Relaxed structures from a DFT study of these cases:
- H2 adsorbed on amorphous SiO2 with 4.1 OH per nm², carrying the product of O-H* + WF6 → O-WF5* + HF
- the reaction WF5* + H2 → WHF4* + HF on amorphous SiO2 with 4.1 OH per nm², carrying the product of O-H* + WF6 → O-WF5* + HF

They can include metastable forms and reference structures, such as a clean host or a free molecule. Learned potentials proposed many of the starting structures, and made any amorphous part.

A slab (F5H13O60Si29W), relaxed in r2SCAN+rVV10 with the first 34 atoms held:
108
Lattice="12.0481 0 0 -0.1842 12.0409 0 0 0 30" pbc="T T F"
H 6.495 8.504 6
H 1.397 2.37 6.221
H 5.891 4.253 6.189
H 11.44 11.547 6.236
O 0.269 11.59 6.618
O 0.771 2.226 6.933
O 8.161 3.645 7.092
H 10.634 4.226 7.212
Si 6.606 3.958 7.436
Si 6.571 8.685 7.449
Si 0.771 0.764 7.654
O 7.192 10.182 7.744
H 2.94 4.14 7.884
Si 9.444 3.98 8.027
O 5.941 2.668 8.148
O 7.549 7.546 8.092
O 5.076 8.57 8.086
O 2.237 0.405 8.21
O 6.488 5.182 8.481
O 9.145 0.083 8.704
O 11.695 0.874 8.784
O 9.067 5.368 8.81
O 3.884 10.753 8.875
O 9.703 2.679 8.951
Si 7.654 6.183 8.968
Si 7.948 10.878 9
Si 3.326 0.06 9.346
Si 10.2 1.178 9.301
Si 4.285 9.267 9.312
O 8.806 9.659 9.647
O 2.968 8.441 9.835
O 6.863 11.426 10.101
O 5.329 9.28 10.562
O 2.308 11.819 10.685
Si 3.006 4.293 9.331
O 2.994 5.888 9.46
O 4.474 1.165 9.663
Si 5.362 2.521 9.671
O 4.382 3.753 9.986
O 1.807 3.571 10.151
O 7.308 6.431 10.526
Si 2.845 7.019 10.575
O 6.517 2.637 10.831
O 10.322 1.082 10.904
Si 9.21 9.472 11.21
O 1.41 6.784 11.29
O 11.73 3.249 11.546
O 10.701 9.978 11.487
O 4.143 7.02 11.564
Si 1.3 3.297 11.67
O 8.995 7.964 11.71
Si 7.103 11.474 11.704
O 9.041 3.165 11.793
Si 10.454 2.343 11.922
Si 4.956 8.397 11.908
Si 7.602 2.444 12.022
Si 7.648 7.09 11.954
Si 2.015 0.27 12.147
O 7.905 0.862 12.091
O 8.209 10.38 12.1
O 1.953 1.903 12.223
O 0.339 11.768 12.369
O 6.406 8.006 12.491
O 1.697 4.559 12.633
O 5.859 11.25 12.712
Si 1.176 6.106 12.756
O 3.951 9.239 12.846
Si 11.451 10.541 12.804
O 7.93 6.029 13.127
O 11.714 6.129 13.347
O 0.254 9.285 13.344
O 2.767 11.606 13.272
O 10.725 1.795 13.406
O 7.159 2.778 13.567
O 1.974 7.147 13.728
O 10.389 11.186 13.874
Si 3.351 10.249 13.962
Si 1.166 8.418 14.379
Si 5.949 11.201 14.359
Si 10.363 0.648 14.483
H 8.017 10.332 14.485
Si 8.251 6.403 14.692
O 9.702 7.127 14.737
O 8.803 0.936 14.845
Si 7.419 1.76 14.812
O 6.245 0.678 14.893
Si 11.201 6.544 14.864
O 2.272 9.475 14.892
O 7.136 10.214 14.861
O 4.568 10.641 14.938
H 7.024 8.251 15.18
O 7.106 7.304 15.365
O 0.135 7.733 15.421
O 8.436 5.021 15.522
H 7.655 4.502 15.729
O 11.296 0.728 15.788
O 11.275 5.272 15.853
H 10.424 4.865 16.059
O 7.337 2.613 16.225
H 11.203 1.474 16.386
F 9.657 2.682 17.439
F 8.047 0.62 17.743
W 7.89 2.44 18
F 7.741 4.25 18.286
F 6.18 2.221 18.625
F 8.566 2.186 19.695
H 1.86 10.67 20.231
H 1.588 11.229 20.635

A slab (F5H13O60Si29W), relaxed in r2SCAN+rVV10 with the first 34 atoms held:
108
Lattice="12.0481 0 0 -0.1842 12.0409 0 0 0 30" pbc="T T F"
H 6.495 8.504 6
H 1.397 2.37 6.221
H 5.891 4.253 6.189
H 11.44 11.547 6.236
O 0.269 11.59 6.618
O 0.771 2.226 6.933
O 8.161 3.645 7.092
H 10.634 4.226 7.212
Si 6.606 3.958 7.436
Si 6.571 8.685 7.449
Si 0.771 0.764 7.654
O 7.192 10.182 7.744
H 2.94 4.14 7.884
Si 9.444 3.98 8.027
O 5.941 2.668 8.148
O 7.549 7.546 8.092
O 5.076 8.57 8.086
O 2.237 0.405 8.21
O 6.488 5.182 8.481
O 9.145 0.083 8.704
O 11.695 0.874 8.784
O 9.067 5.368 8.81
O 3.884 10.753 8.875
O 9.703 2.679 8.951
Si 7.654 6.183 8.968
Si 7.948 10.878 9
Si 3.326 0.06 9.346
Si 10.2 1.178 9.301
Si 4.285 9.267 9.312
O 8.806 9.659 9.647
O 2.968 8.441 9.835
O 6.863 11.426 10.101
O 5.329 9.28 10.562
O 2.308 11.819 10.685
Si 3.007 4.294 9.33
O 2.998 5.89 9.457
O 4.474 1.165 9.663
Si 5.362 2.521 9.671
O 4.382 3.753 9.986
O 1.807 3.576 10.151
O 7.312 6.422 10.53
Si 2.847 7.018 10.573
O 6.516 2.639 10.831
O 10.321 1.081 10.904
Si 9.206 9.471 11.212
O 1.409 6.784 11.285
O 11.728 3.25 11.539
O 10.696 9.978 11.493
O 4.142 7.021 11.565
Si 1.298 3.298 11.669
O 8.992 7.962 11.711
Si 7.101 11.478 11.703
O 9.04 3.169 11.786
Si 10.452 2.346 11.918
Si 4.955 8.397 11.908
Si 7.601 2.449 12.022
Si 7.647 7.086 11.957
Si 2.01 0.272 12.145
O 7.905 0.866 12.088
O 8.204 10.381 12.102
O 1.951 1.905 12.222
O 0.332 11.775 12.361
O 6.406 8.006 12.488
O 1.685 4.561 12.635
Si 1.167 6.11 12.75
O 5.854 11.256 12.708
O 3.951 9.24 12.846
Si 11.449 10.547 12.804
O 7.922 6.035 13.145
O 11.701 6.145 13.328
O 0.259 9.295 13.343
O 2.756 11.603 13.272
O 10.722 1.804 13.404
O 7.166 2.789 13.566
O 1.966 7.147 13.726
O 10.392 11.192 13.879
Si 3.348 10.249 13.961
Si 1.163 8.42 14.378
Si 5.941 11.222 14.354
Si 10.358 0.657 14.48
H 8.013 10.367 14.462
Si 8.22 6.457 14.699
O 9.685 7.165 14.707
O 8.795 0.934 14.833
Si 7.419 1.775 14.811
Si 11.177 6.562 14.84
O 6.232 0.702 14.876
O 2.274 9.47 14.895
O 7.142 10.248 14.859
O 4.564 10.652 14.934
H 7.058 8.355 15.192
O 7.104 7.402 15.362
O 0.122 7.735 15.411
O 8.301 5.086 15.571
O 11.287 0.749 15.789
O 11.225 5.281 15.817
H 10.371 4.882 16.026
H 11.242 1.534 16.342
O 7.359 2.559 16.26
H 7.806 5.115 16.397
F 9.687 2.948 17.393
H 5.395 11.285 17.676
H 6.098 11.073 17.789
F 8.371 0.736 17.858
W 7.966 2.528 17.998
F 7.627 4.347 18.191
F 6.309 2.155 18.69
F 8.682 2.492 19.701

A slab (F5H11O60Si29W), relaxed in r2SCAN+rVV10 with the first 34 atoms held:
106
Lattice="12.0481 0 0 -0.1842 12.0409 0 0 0 30" pbc="T T F"
H 6.495 8.504 6
H 1.397 2.37 6.221
H 5.891 4.253 6.189
H 11.44 11.547 6.236
O 0.269 11.59 6.618
O 0.771 2.226 6.933
O 8.161 3.645 7.092
H 10.634 4.226 7.212
Si 6.606 3.958 7.436
Si 6.571 8.685 7.449
Si 0.771 0.764 7.654
O 7.192 10.182 7.744
H 2.94 4.14 7.884
Si 9.444 3.98 8.027
O 5.941 2.668 8.148
O 7.549 7.546 8.092
O 5.076 8.57 8.086
O 2.237 0.405 8.21
O 6.488 5.182 8.481
O 9.145 0.083 8.704
O 11.695 0.874 8.784
O 9.067 5.368 8.81
O 3.884 10.753 8.875
O 9.703 2.679 8.951
Si 7.654 6.183 8.968
Si 7.948 10.878 9
Si 3.326 0.06 9.346
Si 10.2 1.178 9.301
Si 4.285 9.267 9.312
O 8.806 9.659 9.647
O 2.968 8.441 9.835
O 6.863 11.426 10.101
O 5.329 9.28 10.562
O 2.308 11.819 10.685
Si 3.009 4.297 9.33
O 3.014 5.892 9.465
O 4.472 1.163 9.659
Si 5.358 2.517 9.662
O 4.378 3.745 9.988
O 1.799 3.596 10.151
O 7.301 6.467 10.512
Si 2.854 7.023 10.576
O 6.534 2.631 10.786
O 10.337 1.091 10.903
Si 9.181 9.477 11.221
O 1.412 6.796 11.284
O 10.661 10.014 11.496
O 11.73 3.269 11.55
O 4.134 7.035 11.584
Si 1.297 3.311 11.669
O 8.997 7.967 11.744
Si 7.087 11.498 11.707
O 9.043 3.171 11.768
Si 10.455 2.355 11.923
Si 4.975 8.398 11.923
Si 7.603 2.45 11.985
Si 7.665 7.063 11.96
Si 2.001 0.287 12.135
O 7.936 0.872 12.062
O 8.152 10.36 12.109
O 1.961 1.921 12.214
O 0.312 11.816 12.339
O 6.407 7.944 12.53
O 1.693 4.576 12.638
Si 1.167 6.118 12.742
O 5.838 11.34 12.723
Si 11.417 10.605 12.795
O 3.998 9.252 12.883
O 7.983 5.894 13.005
O 11.688 6.137 13.308
O 0.245 9.355 13.325
O 2.733 11.603 13.26
O 10.744 1.809 13.404
O 7.072 2.809 13.483
O 1.919 7.172 13.739
O 10.363 11.243 13.87
Si 3.358 10.278 13.967
Si 1.132 8.475 14.357
H 7.918 10.289 14.351
Si 5.928 11.319 14.379
Si 10.301 0.703 14.492
Si 8.509 5.676 14.524
O 9.19 4.205 14.642
O 8.745 1.031 14.815
Si 7.377 1.884 14.787
Si 11.25 6.521 14.843
O 6.197 0.801 14.915
O 9.661 6.798 14.852
O 2.271 9.486 14.887
O 7.124 10.367 14.889
O 4.539 10.743 14.949
H 10.004 4.178 15.166
O 0.043 7.817 15.378
H 6.692 6.541 15.522
O 7.278 5.782 15.565
O 11.601 5.203 15.745
O 11.178 0.822 15.835
O 7.313 2.787 16.164
H 10.738 1.148 16.626
H 11.711 5.311 16.693
F 8.979 4.428 17.528
F 9.185 1.873 17.726
W 7.761 3.082 17.918
F 6.444 4.328 18.182
F 6.661 1.712 18.476
F 8.286 3.231 19.69

A slab (F4H12O60Si29W), relaxed in r2SCAN+rVV10 with the first 34 atoms held:
106
Lattice="12.0481 0 0 -0.1842 12.0409 0 0 0 30" pbc="T T F"
H 6.495 8.504 6
H 1.397 2.37 6.221
H 5.891 4.253 6.189
H 11.44 11.547 6.236
O 0.269 11.59 6.618
O 0.771 2.226 6.933
O 8.161 3.645 7.092
H 10.634 4.226 7.212
Si 6.606 3.958 7.436
Si 6.571 8.685 7.449
Si 0.771 0.764 7.654
O 7.192 10.182 7.744
H 2.94 4.14 7.884
Si 9.444 3.98 8.027
O 5.941 2.668 8.148
O 7.549 7.546 8.092
O 5.076 8.57 8.086
O 2.237 0.405 8.21
O 6.488 5.182 8.481
O 9.145 0.083 8.704
O 11.695 0.874 8.784
O 9.067 5.368 8.81
O 3.884 10.753 8.875
O 9.703 2.679 8.951
Si 7.654 6.183 8.968
Si 7.948 10.878 9
Si 3.326 0.06 9.346
Si 10.2 1.178 9.301
Si 4.285 9.267 9.312
O 8.806 9.659 9.647
O 2.968 8.441 9.835
O 6.863 11.426 10.101
O 5.329 9.28 10.562
O 2.308 11.819 10.685
Si 3.008 4.296 9.331
O 3.01 5.892 9.468
O 4.472 1.163 9.659
Si 5.358 2.516 9.662
O 4.377 3.745 9.988
O 1.798 3.595 10.152
O 7.301 6.466 10.513
Si 2.853 7.024 10.578
O 6.532 2.627 10.789
O 10.344 1.093 10.902
Si 9.185 9.477 11.219
O 1.414 6.798 11.293
O 10.667 10.01 11.49
O 11.731 3.274 11.562
O 4.135 7.036 11.585
Si 1.3 3.313 11.672
O 8.998 7.967 11.743
Si 7.092 11.497 11.707
O 9.044 3.172 11.763
Si 10.455 2.355 11.924
Si 4.973 8.401 11.923
Si 7.607 2.445 11.985
Si 7.662 7.071 11.958
Si 2.003 0.288 12.136
O 7.948 0.868 12.054
O 8.155 10.357 12.107
O 1.963 1.921 12.213
O 0.316 11.814 12.342
O 6.406 7.95 12.528
O 1.707 4.575 12.639
O 5.847 11.344 12.729
Si 1.182 6.118 12.752
Si 11.423 10.598 12.791
O 3.997 9.257 12.881
O 7.971 5.907 13.015
O 11.709 6.126 13.333
O 0.256 9.348 13.314
O 2.741 11.611 13.26
O 10.734 1.806 13.405
O 7.081 2.793 13.486
O 1.934 7.175 13.747
O 10.364 11.229 13.864
Si 3.362 10.284 13.968
Si 1.141 8.479 14.358
H 7.936 10.298 14.377
Si 5.936 11.314 14.385
Si 10.309 0.687 14.491
Si 8.548 5.667 14.506
O 9.242 4.202 14.607
O 8.753 1.017 14.822
Si 7.387 1.872 14.797
O 9.67 6.808 14.848
O 6.208 0.791 14.934
Si 11.262 6.527 14.861
O 2.274 9.495 14.887
O 7.125 10.351 14.893
O 4.545 10.74 14.95
H 10.127 4.179 15.003
O 0.051 7.828 15.381
O 7.337 5.688 15.587
H 6.691 6.397 15.574
O 11.204 0.763 15.822
O 11.6 5.207 15.762
O 7.326 2.843 16.122
H 10.897 1.358 16.515
H 11.346 5.215 16.691
F 9.623 2.598 17.298
F 9.234 4.961 17.505
W 8.01 3.536 17.671
F 6.364 4.259 18.021
H 7.739 2.001 18.318
F 8.33 3.754 19.492

A slab (F4H12O60Si29W), relaxed in r2SCAN+rVV10 with the first 34 atoms held:
106
Lattice="12.0481 0 0 -0.1842 12.0409 0 0 0 30" pbc="T T F"
H 6.495 8.504 6
H 1.397 2.37 6.221
H 5.891 4.253 6.189
H 11.44 11.547 6.236
O 0.269 11.59 6.618
O 0.771 2.226 6.933
O 8.161 3.645 7.092
H 10.634 4.226 7.212
Si 6.606 3.958 7.436
Si 6.571 8.685 7.449
Si 0.771 0.764 7.654
O 7.192 10.182 7.744
H 2.94 4.14 7.884
Si 9.444 3.98 8.027
O 5.941 2.668 8.148
O 7.549 7.546 8.092
O 5.076 8.57 8.086
O 2.237 0.405 8.21
O 6.488 5.182 8.481
O 9.145 0.083 8.704
O 11.695 0.874 8.784
O 9.067 5.368 8.81
O 3.884 10.753 8.875
O 9.703 2.679 8.951
Si 7.654 6.183 8.968
Si 7.948 10.878 9
Si 3.326 0.06 9.346
Si 10.2 1.178 9.301
Si 4.285 9.267 9.312
O 8.806 9.659 9.647
O 2.968 8.441 9.835
O 6.863 11.426 10.101
O 5.329 9.28 10.562
O 2.308 11.819 10.685
Si 3.01 4.297 9.332
O 3.007 5.892 9.476
O 4.47 1.163 9.657
Si 5.359 2.515 9.662
O 4.381 3.748 9.987
O 1.802 3.591 10.15
O 7.301 6.465 10.515
Si 2.849 7.026 10.584
O 6.531 2.618 10.788
O 10.355 1.095 10.9
Si 9.184 9.478 11.22
O 1.412 6.801 11.304
O 10.667 10.004 11.497
O 11.733 3.29 11.557
O 4.13 7.043 11.593
O 9.045 3.17 11.732
Si 1.302 3.315 11.67
O 8.998 7.966 11.745
Si 7.092 11.501 11.708
Si 10.46 2.365 11.914
Si 4.968 8.409 11.927
Si 7.614 2.441 11.979
Si 7.656 7.081 11.955
Si 2.001 0.287 12.136
O 7.961 0.867 12.055
O 8.15 10.354 12.105
O 1.953 1.919 12.213
O 0.318 11.802 12.347
O 6.402 7.951 12.529
O 1.723 4.575 12.637
O 5.847 11.361 12.729
Si 1.196 6.116 12.765
Si 11.421 10.592 12.799
O 4.003 9.268 12.888
O 7.954 5.916 13.022
O 0.245 9.341 13.334
O 2.743 11.618 13.261
O 10.75 1.803 13.389
O 11.733 6.106 13.37
O 7.102 2.81 13.477
O 1.946 7.181 13.753
O 10.354 11.228 13.864
Si 3.37 10.298 13.975
O 9.387 4.17 14.388
Si 8.639 5.598 14.44
Si 1.148 8.48 14.371
H 7.944 10.322 14.377
Si 5.945 11.345 14.388
Si 10.315 0.693 14.476
O 8.779 1.054 14.839
Si 7.407 1.915 14.815
O 6.231 0.822 14.929
Si 11.294 6.501 14.901
O 9.69 6.757 14.884
O 2.279 9.506 14.889
O 7.133 10.38 14.891
H 10.133 4.088 15
O 4.551 10.77 14.951
H 6.539 5.895 15.312
O 0.068 7.819 15.4
O 7.405 5.544 15.548
O 11.253 0.745 15.787
O 11.632 5.2 15.823
O 7.361 2.88 16.116
H 11.113 1.424 16.448
H 11.321 5.202 16.735
F 5.482 4.644 16.845
F 9.109 4.407 17.122
W 7.215 4.195 17.424
H 6.204 3.025 18.077
F 7.11 5.874 18.198
F 7.922 3.655 19.054
